Relaxed point defects in ScVO4 (I41/a)

Each is one defect in a periodic cell, named by the atoms that it adds and removes. Nearby atoms may have rearranged, and its site needn't be the most stable one. Unless it was free, the lattice is the bulk crystal's, which may come from another functional.

Cu in place of one Sc atom (CuO64Sc15V16, charge +2, atomic moments summing to 1.9 μB), loosely relaxed in r2SCAN:
96
Lattice="-9.7023 0 0 0 -9.7023 0 -4.8512 -4.8512 10.6206" pbc="T T T"
O -1.208 -6.935 0.394
O -1.141 -2.007 0.437
O -6.005 -1.926 0.449
O -8.612 -0.423 0.435
O -3.678 -0.356 0.443
O -6.227 -6.833 0.512
O -3.734 -5.255 0.468
O -8.542 -5.328 0.561
Cu -9.796 -8.56 0.856
Sc -4.881 -8.46 1.335
V -2.413 -6.03 1.3
Sc -9.688 -3.597 1.331
Sc -4.8 -3.545 1.291
V -7.304 -1.179 1.325
V -2.354 -1.107 1.299
V -7.322 -6.027 1.527
O -1.527 -9.506 2.128
O -6.426 -4.701 2.132
O -6.531 -9.574 2.185
O -1.606 -4.789 2.173
O -8.007 -2.485 2.199
O -3.153 -2.359 2.209
O -8.667 -7.498 2.278
O -3.145 -7.254 2.286
O -5.881 -7.214 3.003
O -9.875 -7.064 2.958
O -4.061 -9.561 3.099
O -8.696 -4.791 3.106
O -4.064 -4.735 3.098
O -10.441 -2.524 3.122
O -5.582 -2.432 3.072
O -8.832 -9.877 3.259
V -4.866 -6.045 3.91
Sc -2.443 -3.598 3.94
V -4.811 -10.882 3.973
Sc -7.292 -8.618 4.042
Sc -2.442 -8.515 4.013
Sc -7.156 -3.552 3.987
V -9.709 -11.004 4.117
V -9.44 -5.811 4.266
O -3.645 -6.854 4.823
O -10.993 -5.288 4.78
O -6.082 -5.275 4.841
O -3.583 -11.692 4.861
O -6.13 -10.201 4.863
O -11.034 -10.125 4.857
O -8.277 -6.957 4.909
O -8.458 -11.892 5.015
O -3.593 -9.28 5.747
O -10.925 -7.661 5.653
O -8.539 -4.646 5.68
O -10.983 -2.822 5.747
O -8.452 -9.372 5.799
O -6.074 -7.77 5.76
O -3.548 -4.417 5.755
O -6.105 -2.903 5.783
V -9.707 -8.482 6.608
Sc -12.143 -6.065 6.619
Sc -7.229 -6.144 6.649
V -9.699 -3.606 6.59
Sc -7.272 -10.971 6.665
Sc -12.16 -10.905 6.65
V -4.846 -8.531 6.683
V -4.829 -3.689 6.658
O -4.075 -12.095 7.535
O -5.651 -9.821 7.526
O -10.534 -9.706 7.509
O -8.92 -7.229 7.504
O -4.031 -7.25 7.534
O -5.614 -4.986 7.5
O -10.508 -4.84 7.478
O -8.934 -12.122 7.566
O -6.524 -12.114 8.422
O -11.374 -12.024 8.444
O -12.948 -9.761 8.427
O -8.085 -9.779 8.446
O -6.473 -7.293 8.399
O -11.33 -7.167 8.38
O -12.911 -4.917 8.389
O -8.07 -4.888 8.411
V -12.115 -8.466 9.241
V -12.145 -13.34 9.266
V -7.37 -13.311 9.325
Sc -9.747 -10.864 9.302
Sc -4.872 -10.925 9.281
V -7.287 -8.519 9.318
Sc -4.843 -6.12 9.26
Sc -9.714 -6.046 9.287
O -6.059 -14.205 10.114
O -13.472 -12.587 10.141
O -10.852 -9.219 10.13
O -10.877 -14.088 10.162
O -8.644 -12.499 10.202
O -6.021 -9.326 10.205
O -13.361 -7.718 10.193
O -8.541 -7.667 10.165

Cu in place of one Sc atom (CuO64Sc15V16, charge +4, atomic moments summing to 1.8 μB), loosely relaxed in r2SCAN:
96
Lattice="-9.7023 0 0 0 -9.7023 0 -4.8512 -4.8512 10.6206" pbc="T T T"
O -1.263 -7.03 0.349
O -1.155 -2.066 0.401
O -3.706 -0.349 0.447
O -6.135 -6.761 0.456
O -3.709 -5.189 0.462
O -6.03 -1.888 0.451
O -8.683 -0.446 0.454
O -8.517 -5.389 0.63
Cu -9.899 -8.622 0.802
Sc -4.911 -8.472 1.314
V -2.445 -6.041 1.272
Sc -9.673 -3.638 1.335
Sc -4.774 -3.463 1.273
V -7.338 -1.175 1.336
V -2.364 -1.13 1.253
V -7.18 -5.99 1.537
O -1.537 -9.531 2.099
O -6.374 -4.622 2.082
O -6.575 -9.555 2.181
O -9.064 -7.572 2.229
O -1.579 -4.889 2.198
O -8 -2.498 2.224
O -3.127 -2.357 2.205
O -3.226 -7.242 2.253
O -6.053 -7.15 2.947
O -10.036 -7.133 2.994
O -4.1 -9.539 3.106
O -8.637 -4.878 3.11
O -4.07 -4.727 3.101
O -10.429 -2.56 3.126
O -5.556 -2.398 3.071
O -8.827 -9.884 3.262
V -4.893 -6.039 3.871
V -4.783 -10.871 4.001
Sc -2.46 -8.503 3.997
Sc -2.437 -3.615 3.957
Sc -7.114 -3.511 3.997
V -9.713 -11.019 4.114
Sc -7.248 -8.676 4.085
V -9.335 -5.697 4.422
O -11.029 -10.116 4.827
O -3.689 -6.853 4.785
O -10.953 -5.261 4.802
O -6.086 -5.275 4.827
O -3.551 -11.693 4.864
O -6.13 -10.227 4.891
O -8.356 -7.036 4.879
O -8.477 -11.933 5.04
O -10.96 -7.666 5.643
O -3.603 -9.284 5.733
O -6.08 -7.773 5.749
O -8.491 -4.661 5.71
O -8.451 -9.397 5.806
O -3.532 -4.418 5.754
O -6.074 -2.912 5.788
O -10.984 -2.784 5.767
V -9.701 -8.46 6.581
Sc -12.13 -6.067 6.611
V -9.695 -3.542 6.594
Sc -7.248 -10.963 6.672
Sc -12.16 -10.879 6.661
V -4.844 -8.537 6.681
Sc -7.181 -6.167 6.679
V -4.805 -3.698 6.674
O -5.619 -9.831 7.534
O -10.521 -9.671 7.509
O -4.007 -7.268 7.526
O -8.915 -7.206 7.475
O -5.59 -5.012 7.498
O -10.467 -4.798 7.474
O -8.905 -12.111 7.596
O -4.044 -12.114 7.558
O -6.491 -12.114 8.406
O -11.363 -12.006 8.44
O -12.924 -9.764 8.441
O -6.45 -7.339 8.395
O -11.321 -7.128 8.373
O -12.895 -4.914 8.387
O -8.03 -4.878 8.436
O -8.057 -9.75 8.462
V -12.098 -8.442 9.22
Sc -4.818 -6.151 9.247
V -12.151 -13.32 9.254
V -7.377 -13.251 9.325
Sc -4.821 -10.938 9.29
Sc -9.757 -10.824 9.289
Sc -9.713 -6.015 9.275
V -7.265 -8.525 9.359
O -6.088 -14.259 10.1
O -10.835 -9.167 10.12
O -10.896 -14.063 10.161
O -13.459 -12.606 10.2
O -8.655 -12.466 10.19
O -6.001 -9.397 10.248
O -13.345 -7.731 10.209
O -8.524 -7.619 10.155

Cu in place of one Sc atom (CuO64Sc15V16, charge -1, atomic moments summing to 1 μB), loosely relaxed in r2SCAN:
96
Lattice="-9.7023 0 0 0 -9.7023 0 -4.8512 -4.8512 10.6206" pbc="T T T"
O -1.262 -6.794 0.325
O -8.554 -5.307 0.449
O -8.505 -0.523 0.383
O -6.022 -6.863 0.489
O -3.685 -5.302 0.469
O -5.957 -2.035 0.451
O -1.106 -2.02 0.461
O -3.712 -0.423 0.471
Cu -8.979 -8.612 1.331
Sc -4.826 -8.489 1.329
V -2.396 -6.103 1.349
Sc -9.699 -3.651 1.33
Sc -4.792 -3.659 1.329
V -7.225 -1.251 1.313
V -2.409 -1.222 1.318
V -7.263 -6.02 1.354
O -6.515 -9.615 2.16
O -3.208 -7.411 2.199
O -1.617 -4.781 2.183
O -6.471 -4.738 2.198
O -8.066 -2.468 2.212
O -3.2 -2.508 2.199
O -8.048 -7.229 2.324
O -1.695 -9.808 2.355
O -8.908 -9.57 3.072
O -4.125 -9.638 3.136
O -5.624 -7.317 3.128
O -10.554 -7.237 3.146
O -8.901 -4.766 3.109
O -4.045 -4.817 3.108
O -10.474 -2.522 3.139
O -5.645 -2.44 3.096
V -9.719 -10.876 3.92
V -4.856 -10.91 4.019
Sc -7.272 -8.456 4.024
Sc -2.407 -8.487 3.953
V -4.846 -6.059 4.014
V -9.705 -6.044 3.996
Sc -7.296 -3.61 3.975
Sc -2.417 -3.636 3.977
O -8.449 -11.651 4.824
O -3.563 -11.703 4.871
O -10.923 -10.12 4.9
O -6.143 -10.103 4.876
O -8.448 -6.851 4.905
O -3.571 -6.858 4.881
O -6.139 -5.255 4.85
O -10.962 -5.234 4.896
O -8.437 -4.396 5.747
O -3.606 -4.433 5.748
O -6.102 -2.823 5.737
O -8.418 -9.261 5.781
O -3.579 -9.29 5.754
O -10.979 -7.698 5.768
O -6.107 -7.673 5.759
O -10.993 -2.846 5.792
Sc -7.286 -10.913 6.631
V -9.709 -8.487 6.641
V -4.847 -8.496 6.63
Sc -12.129 -6.064 6.638
Sc -7.296 -6.054 6.636
V -9.713 -3.639 6.643
V -4.859 -3.636 6.639
Sc -12.121 -10.919 6.65
O -8.927 -12.056 7.5
O -4.043 -12.097 7.544
O -5.645 -9.758 7.509
O -10.495 -9.747 7.535
O -8.92 -7.228 7.535
O -4.057 -7.245 7.528
O -10.516 -4.9 7.532
O -5.651 -4.915 7.491
O -11.339 -12.063 8.444
O -6.48 -12.096 8.369
O -12.926 -9.785 8.409
O -8.058 -9.775 8.425
O -11.331 -7.219 8.419
O -6.497 -7.205 8.397
O -12.938 -4.921 8.388
O -8.102 -4.904 8.371
V -12.126 -13.368 9.272
V -7.286 -13.351 9.276
Sc -4.87 -10.951 9.305
Sc -9.683 -10.925 9.319
V -12.114 -8.514 9.272
V -7.257 -8.494 9.278
Sc -9.679 -6.069 9.292
Sc -4.872 -6.079 9.303
O -6.087 -14.197 10.119
O -8.595 -12.581 10.144
O -5.96 -9.243 10.125
O -10.873 -14.154 10.153
O -13.385 -12.616 10.227
O -10.857 -9.301 10.174
O -13.362 -7.74 10.17
O -8.513 -7.705 10.179

Cu in place of one Sc atom (CuO64Sc15V16, charge +1, atomic moments summing to 1 μB), loosely relaxed in r2SCAN:
96
Lattice="-9.7023 0 0 0 -9.7023 0 -4.8512 -4.8512 10.6206" pbc="T T T"
O -1.241 -6.88 0.384
O -5.988 -1.921 0.445
O -8.53 -0.458 0.398
O -6.22 -6.816 0.514
O -3.739 -5.243 0.459
O -1.115 -2.001 0.452
O -3.682 -0.336 0.459
O -8.548 -5.338 0.57
Cu -9.776 -8.551 0.919
Sc -4.9 -8.458 1.329
V -2.429 -6.037 1.304
Sc -9.696 -3.597 1.324
Sc -4.808 -3.547 1.276
V -7.296 -1.189 1.33
V -2.369 -1.127 1.308
V -7.325 -6.034 1.532
O -6.434 -4.702 2.132
O -6.543 -9.562 2.193
O -1.612 -4.786 2.168
O -8.029 -2.507 2.188
O -3.184 -2.384 2.204
O -1.637 -9.61 2.259
O -8.686 -7.515 2.268
O -3.174 -7.271 2.291
O -5.907 -7.21 3.008
O -9.895 -7.083 2.969
O -4.133 -9.548 3.134
O -8.702 -4.817 3.11
O -4.072 -4.748 3.092
O -10.458 -2.539 3.129
O -5.61 -2.438 3.069
O -8.848 -9.884 3.253
V -4.87 -6.055 3.908
Sc -2.453 -3.608 3.926
V -4.839 -10.893 3.981
Sc -7.295 -8.629 4.035
Sc -2.47 -8.544 4.011
Sc -7.175 -3.562 3.978
V -9.727 -11.011 4.113
V -9.451 -5.83 4.27
O -3.586 -11.687 4.848
O -3.654 -6.857 4.829
O -11.001 -5.291 4.78
O -6.083 -5.278 4.842
O -6.157 -10.214 4.878
O -11.022 -10.127 4.897
O -8.274 -6.963 4.91
O -8.47 -11.895 5.003
O -10.922 -7.654 5.647
O -8.544 -4.648 5.68
O -3.555 -4.418 5.74
O -10.987 -2.832 5.733
O -8.45 -9.372 5.801
O -3.597 -9.281 5.757
O -6.069 -7.773 5.765
O -6.114 -2.912 5.779
V -9.7 -8.469 6.602
Sc -12.139 -6.055 6.627
V -9.697 -3.593 6.586
Sc -7.266 -10.973 6.671
Sc -12.146 -10.904 6.656
V -4.844 -8.527 6.696
Sc -7.223 -6.135 6.657
V -4.83 -3.691 6.653
O -8.913 -12.106 7.54
O -4.068 -12.09 7.503
O -5.649 -9.824 7.529
O -10.529 -9.674 7.52
O -8.908 -7.219 7.499
O -4.018 -7.249 7.538
O -5.609 -4.983 7.507
O -10.495 -4.837 7.473
O -6.507 -12.132 8.427
O -11.319 -12.008 8.386
O -12.943 -9.775 8.417
O -8.072 -9.772 8.443
O -6.456 -7.277 8.39
O -11.32 -7.151 8.377
O -12.908 -4.91 8.367
O -8.052 -4.882 8.431
V -12.122 -13.311 9.223
V -12.107 -8.467 9.217
Sc -9.728 -10.856 9.295
Sc -4.866 -10.935 9.286
V -7.274 -8.501 9.309
Sc -4.82 -6.095 9.284
Sc -9.713 -6.018 9.298
V -7.336 -13.322 9.362
O -10.854 -14.058 10.148
O -13.395 -12.544 10.068
O -10.851 -9.215 10.123
O -6.031 -14.185 10.183
O -8.633 -12.491 10.193
O -6 -9.287 10.181
O -13.358 -7.755 10.168
O -8.524 -7.646 10.162

Cu in place of one Sc atom (CuO64Sc15V16, charge +3, atomic moments summing to 2.7 μB), loosely relaxed in r2SCAN:
96
Lattice="-9.7023 0 0 0 -9.7023 0 -4.8512 -4.8512 10.6206" pbc="T T T"
O -1.259 -6.99 0.388
O -1.137 -2.032 0.434
O -8.624 -0.443 0.447
O -3.673 -0.349 0.438
O -6.198 -6.802 0.484
O -3.732 -5.227 0.461
O -6.011 -1.906 0.452
O -8.535 -5.363 0.609
Cu -9.876 -8.625 0.812
Sc -4.892 -8.468 1.318
V -2.442 -6.044 1.288
Sc -9.684 -3.611 1.329
Sc -4.776 -3.5 1.266
V -7.31 -1.177 1.338
V -2.348 -1.116 1.28
V -7.245 -6.002 1.542
O -1.52 -9.509 2.111
O -6.392 -4.653 2.091
O -6.541 -9.565 2.196
O -8.943 -7.5 2.208
O -1.579 -4.859 2.189
O -8.007 -2.491 2.219
O -3.142 -2.354 2.208
O -3.208 -7.25 2.275
O -5.983 -7.174 2.973
O -9.947 -7.104 2.985
O -4.072 -9.548 3.104
O -8.653 -4.85 3.11
O -4.062 -4.726 3.091
O -10.437 -2.533 3.123
O -5.57 -2.417 3.061
O -8.82 -9.855 3.265
V -4.87 -6.042 3.88
Sc -2.436 -3.605 3.94
V -4.791 -10.881 3.974
Sc -2.454 -8.504 4.003
Sc -7.121 -3.517 3.988
V -9.709 -10.997 4.109
Sc -7.232 -8.667 4.086
V -9.334 -5.694 4.415
O -11.03 -10.118 4.836
O -3.659 -6.846 4.804
O -10.949 -5.255 4.793
O -6.074 -5.274 4.825
O -3.574 -11.692 4.86
O -6.122 -10.231 4.883
O -8.311 -7.009 4.874
O -8.485 -11.923 5.03
O -10.928 -7.656 5.634
O -3.598 -9.278 5.748
O -8.49 -4.65 5.706
O -3.533 -4.412 5.75
O -8.452 -9.392 5.809
O -6.063 -7.778 5.761
O -6.102 -2.913 5.786
O -11.006 -2.793 5.764
V -9.706 -8.475 6.595
Sc -12.131 -6.061 6.613
V -9.712 -3.552 6.588
Sc -7.265 -10.976 6.682
Sc -12.175 -10.892 6.667
V -4.838 -8.539 6.703
Sc -7.186 -6.164 6.676
V -4.818 -3.695 6.659
O -4.077 -12.103 7.544
O -5.649 -9.832 7.539
O -10.544 -9.684 7.509
O -4.007 -7.256 7.535
O -8.907 -7.221 7.483
O -5.593 -5.006 7.49
O -10.484 -4.814 7.458
O -8.952 -12.095 7.579
O -6.529 -12.129 8.42
O -12.958 -9.766 8.431
O -6.448 -7.313 8.394
O -11.317 -7.142 8.37
O -12.895 -4.907 8.389
O -8.063 -4.879 8.402
O -11.387 -12.016 8.455
O -8.081 -9.772 8.451
V -12.109 -8.456 9.215
V -12.156 -13.33 9.281
V -7.38 -13.309 9.333
Sc -4.87 -10.944 9.296
Sc -9.755 -10.848 9.302
V -7.274 -8.526 9.326
Sc -4.82 -6.136 9.26
Sc -9.711 -6.031 9.277
O -6.066 -14.256 10.078
O -10.852 -9.193 10.118
O -10.879 -14.078 10.161
O -13.49 -12.605 10.182
O -8.661 -12.49 10.194
O -6.015 -9.347 10.219
O -13.348 -7.74 10.196
O -8.524 -7.645 10.154

Cu in place of one Sc atom (CuO128Sc31V32, charge -2), relaxed in r2SCAN:
192
Lattice="9.7023 9.7023 0 -9.7023 9.7023 0 0 9.7023 10.6206" pbc="T T T"
O -1.204 2.871 0.401
O -3.699 4.43 0.443
O 1.139 4.442 0.442
O -6.006 7.699 0.443
O -8.505 9.264 0.408
O -3.686 9.283 0.447
O 1.151 9.285 0.448
O -1.152 12.545 0.448
O 3.684 12.547 0.445
O -1.139 17.39 0.441
O -1.156 7.704 0.451
O 3.69 7.698 0.45
O 5.99 9.283 0.455
O -5.989 12.548 0.455
O -3.691 14.132 0.451
O 1.154 14.127 0.451
V -2.414 3.626 1.325
V 2.414 3.627 1.327
Sc 0.003 6.044 1.332
Sc -4.852 6.064 1.317
V -7.292 8.503 1.325
V -2.424 8.49 1.329
V 2.422 8.491 1.324
V 7.289 8.502 1.327
Sc -4.871 10.912 1.325
Sc -0.001 10.914 1.328
Sc 4.871 10.918 1.324
V -2.424 13.337 1.324
V 2.422 13.337 1.329
Sc -4.851 15.766 1.338
Sc -0.004 15.786 1.332
Cu 0.003 20.621 1.353
O -1.632 4.923 2.199
O -3.217 7.222 2.204
O 1.632 7.23 2.21
O -6.477 9.775 2.214
O -1.631 9.762 2.206
O 3.21 9.759 2.203
O -3.211 12.069 2.204
O 1.63 12.066 2.207
O 6.475 12.054 2.213
O -6.485 14.613 2.211
O -1.633 14.599 2.208
O 3.216 14.605 2.203
O -3.217 16.92 2.211
O 1.631 16.907 2.2
O -8.044 12.118 2.251
O -1.658 19.415 2.251
O 0.784 4.936 3.114
O -0.793 7.232 3.106
O 4.056 7.224 3.104
O -4.05 9.757 3.101
O 0.789 9.761 3.103
O 5.618 9.764 3.116
O -5.618 12.069 3.117
O -0.789 12.071 3.104
O 4.05 12.074 3.101
O 8.891 12.122 3.137
O -4.055 14.609 3.102
O 0.794 14.6 3.104
O 5.639 14.615 3.106
O -0.783 16.897 3.115
O 4.064 16.919 3.107
O 0.811 19.416 3.137
Sc -2.42 6.056 3.978
Sc 2.424 6.051 3.972
V -4.853 8.493 3.977
V -0.001 8.494 3.985
V 4.846 8.491 3.988
Sc -7.297 10.914 3.956
Sc -2.428 10.917 3.978
Sc 2.429 10.914 3.978
Sc 7.298 10.917 3.955
V -4.844 13.343 3.988
V 0.002 13.339 3.985
V 4.854 13.339 3.977
Sc -2.423 15.78 3.971
Sc 2.421 15.775 3.977
V 0.002 18.187 3.999
V -0.001 23.051 3.999
O 1.265 7.698 4.862
O -1.273 9.283 4.861
O 3.571 9.279 4.865
O 1.273 12.546 4.859
O -3.57 12.551 4.863
O 6.118 12.554 4.863
O -6.116 14.13 4.868
O -1.265 14.132 4.862
O 3.585 14.13 4.86
O 8.428 14.157 4.889
O -3.586 17.402 4.867
O 1.274 17.375 4.888
O 6.117 17.401 4.859
O -1.272 18.989 4.883
O 3.585 18.977 4.865
O 1.272 22.245 4.883
O -3.587 10.126 5.748
O 3.586 11.703 5.749
O -1.271 6.867 5.762
O 1.264 10.123 5.75
O -6.115 11.701 5.76
O -1.265 11.706 5.75
O -8.429 14.977 5.765
O -3.582 14.977 5.758
O 1.27 14.962 5.761
O 6.119 14.978 5.757
O -6.122 16.555 5.759
O -1.274 16.555 5.765
O 3.582 16.552 5.758
O -3.589 19.83 5.759
O 1.27 19.82 5.768
O -1.27 21.414 5.768
V -0.004 6.063 6.634
Sc 2.417 8.49 6.643
V -0.001 10.913 6.636
V 4.85 10.916 6.64
Sc -2.42 13.339 6.642
Sc 2.433 13.334 6.641
Sc 7.281 13.347 6.634
V -4.852 15.765 6.637
V 0.002 15.764 6.633
V 4.85 15.764 6.636
Sc -2.426 18.197 6.633
Sc 2.42 18.182 6.635
Sc 7.268 18.196 6.641
V -0.001 20.615 6.638
V 4.85 20.612 6.64
Sc 2.425 23.036 6.634
O -0.798 9.644 7.507
O -4.063 12.187 7.51
O 0.796 12.183 7.506
O -5.64 14.496 7.517
O -0.787 14.501 7.515
O 4.064 14.496 7.516
O -8.918 17.028 7.515
O -4.064 17.034 7.516
O 0.787 17.029 7.525
O 5.637 17.033 7.515
O -5.641 19.343 7.512
O 4.046 19.345 7.513
O -0.792 19.352 7.525
O -4.048 21.886 7.512
O 0.79 21.88 7.524
O -0.789 24.202 7.526
O 1.628 9.645 8.395
O -1.629 12.186 8.392
O 3.244 12.189 8.385
O -3.214 14.501 8.408
O 1.64 14.5 8.411
O 6.487 14.501 8.416
O -6.488 17.032 8.408
O -1.637 17.047 8.411
O 3.214 17.031 8.415
O 8.062 17.033 8.411
O 1.631 19.345 8.416
O 6.459 19.344 8.386
O -3.216 19.352 8.415
O -1.632 21.89 8.415
O 3.217 21.883 8.413
O 1.637 24.19 8.413
V -2.433 10.914 9.277
V 2.432 10.919 9.278
Sc -4.838 13.338 9.303
Sc 0.001 13.32 9.322
Sc 4.844 13.336 9.296
V -7.276 15.762 9.29
V -2.427 15.773 9.289
V 2.422 15.764 9.299
Sc -4.865 18.195 9.304
Sc -0.001 18.189 9.296
Sc 4.858 18.196 9.296
Sc 9.699 18.216 9.323
V -2.422 20.62 9.291
V 2.423 20.616 9.291
Sc 0.001 23.046 9.296
V -2.422 25.472 9.299
O 1.209 11.732 10.137
O 8.492 19.803 10.136
O -1.153 15 10.16
O 3.699 14.978 10.168
O -3.694 16.562 10.173
O 1.157 16.568 10.174
O 6.003 16.554 10.169
O -5.981 19.834 10.163
O -1.155 19.827 10.172
O 3.684 19.823 10.17
O -3.684 21.411 10.171
O 1.154 21.407 10.172
O 5.98 21.401 10.162
O -1.157 24.667 10.174
O 3.693 24.672 10.172
O 1.153 26.239 10.161
